Relaxed structures: CsCaP

In CsCaP, one Ca atom in 8 was replaced by K or Sc. All runs used one cell of 24 atoms, in which the atoms and the lattice relaxed.

CsCaP (P4/nmm), relaxed in vdW-DF3-opt2 (Quantum ESPRESSO):
{"group": "P4/nmm", "origin": 2, "cell": {"a": 5.027, "c": 7.995}, "sites": [["Ca", "2a", 0.25, 0.75, 0], ["Cs", "2c", 0.25, 0.25, 0.3746], ["P", "2c", 0.25, 0.25, 0.8243]]}

CsCaP (P4/nmm), relaxed in r2SCAN+rVV10 (our DFT code):
{"group": "P4/nmm", "origin": 2, "cell": {"a": 5.05, "c": 8.027}, "sites": [["Ca", "2a", 0.25, 0.75, 0], ["Cs", "2c", 0.25, 0.25, 0.3757], ["P", "2c", 0.25, 0.25, 0.8257]]}

K substituting for Ca in CsCaP (P4/nmm), 1 in 8, spin-polarized, relaxed in r2SCAN (our DFT code):
{"group": "I-4m2", "cell": {"a": 10.234, "c": 16.266}, "sites": [["Ca", "2b", 0, 0, 0.5], ["Ca", "4f", 0, 0.5, 0.5066], ["Ca", "8g", 0.249, 0.249, 0.5], ["Cs", "8i", 0, 0.2419, 0.8119], ["Cs", "8i", 0, 0.2535, 0.3146], ["K", "2a", 0, 0, 0], ["P", "8i", 0, 0.2478, 0.5869], ["P", "8i", 0, 0.2675, 0.0901]]}

K substituting for Ca in CsCaP (P4/nmm), 1 in 8, spin-polarized, relaxed in PBEsol (our DFT code):
{"group": "I-4m2", "cell": {"a": 10.119, "c": 15.92}, "sites": [["Ca", "2b", 0, 0, 0.5], ["Ca", "4f", 0, 0.5, 0.5068], ["Ca", "8g", 0.2495, 0.2495, 0.5], ["Cs", "8i", 0, 0.2419, 0.8114], ["Cs", "8i", 0, 0.2543, 0.315], ["K", "2a", 0, 0, 0], ["P", "8i", 0, 0.2476, 0.5883], ["P", "8i", 0, 0.2675, 0.0917]]}

K substituting for Ca in CsCaP (P4/nmm), 1 in 8, spin-polarized, relaxed in r2SCAN+rVV10 (our DFT code):
{"group": "I-4m2", "cell": {"a": 10.164, "c": 16.12}, "sites": [["Ca", "2b", 0, 0, 0.5], ["Ca", "4f", 0, 0.5, 0.5068], ["Ca", "8g", 0.2493, 0.2493, 0.5], ["Cs", "8i", 0, 0.2417, 0.8115], ["Cs", "8i", 0, 0.2529, 0.314], ["K", "2a", 0, 0, 0], ["P", "8i", 0, 0.2476, 0.5881], ["P", "8i", 0, 0.2672, 0.091]]}

Sc substituting for Ca in CsCaP (P4/nmm), 1 in 8, relaxed in r2SCAN (our DFT code):
{"group": "I-4m2", "cell": {"a": 10.139, "c": 16.015}, "sites": [["Ca", "2b", 0, 0, 0.5], ["Ca", "4f", 0, 0.5, 0.0033], ["Ca", "8g", 0.2496, 0.2496, 0.5], ["Cs", "8i", 0, 0.242, 0.3063], ["Cs", "8i", 0, 0.2547, 0.812], ["P", "8i", 0, 0.2305, 0.0802], ["P", "8i", 0, 0.2527, 0.584], ["Sc", "2a", 0, 0, 0]]}

Sc substituting for Ca in CsCaP (P4/nmm), 1 in 8, relaxed in PBEsol (our DFT code):
{"group": "I-4m2", "cell": {"a": 10.036, "c": 15.653}, "sites": [["Ca", "2b", 0, 0, 0.5], ["Ca", "4f", 0, 0.5, 0.0039], ["Ca", "8g", 0.2495, 0.2495, 0.5], ["Cs", "8i", 0, 0.2415, 0.3065], ["Cs", "8i", 0, 0.2548, 0.8125], ["P", "8i", 0, 0.2305, 0.0814], ["P", "8i", 0, 0.2527, 0.5857], ["Sc", "2a", 0, 0, 0]]}

Sc substituting for Ca in CsCaP (P4/nmm), 1 in 8, relaxed in vdW-DF3-opt2 (Quantum ESPRESSO):
{"group": "I-4m2", "cell": {"a": 10.036, "c": 15.789}, "sites": [["Ca", "2b", 0, 0, 0.5], ["Ca", "4f", 0, 0.5, 0.0035], ["Ca", "8g", 0.2494, 0.2494, 0.5], ["Cs", "8i", 0, 0.2428, 0.3069], ["Cs", "8i", 0, 0.2545, 0.812], ["P", "8i", 0, 0.2309, 0.0818], ["P", "8i", 0, 0.2526, 0.5861], ["Sc", "2a", 0, 0, 0]]}

Sc substituting for Ca in CsCaP (P4/nmm), 1 in 8, relaxed in r2SCAN+rVV10 (our DFT code):
{"group": "I-4m2", "cell": {"a": 10.066, "c": 15.866}, "sites": [["Ca", "2b", 0, 0, 0.5], ["Ca", "4f", 0, 0.5, 0.0029], ["Ca", "8g", 0.2495, 0.2495, 0.5], ["Cs", "8i", 0, 0.2432, 0.3064], ["Cs", "8i", 0, 0.2543, 0.8111], ["P", "8i", 0, 0.2311, 0.0814], ["P", "8i", 0, 0.2524, 0.5855], ["Sc", "2a", 0, 0, 0]]}
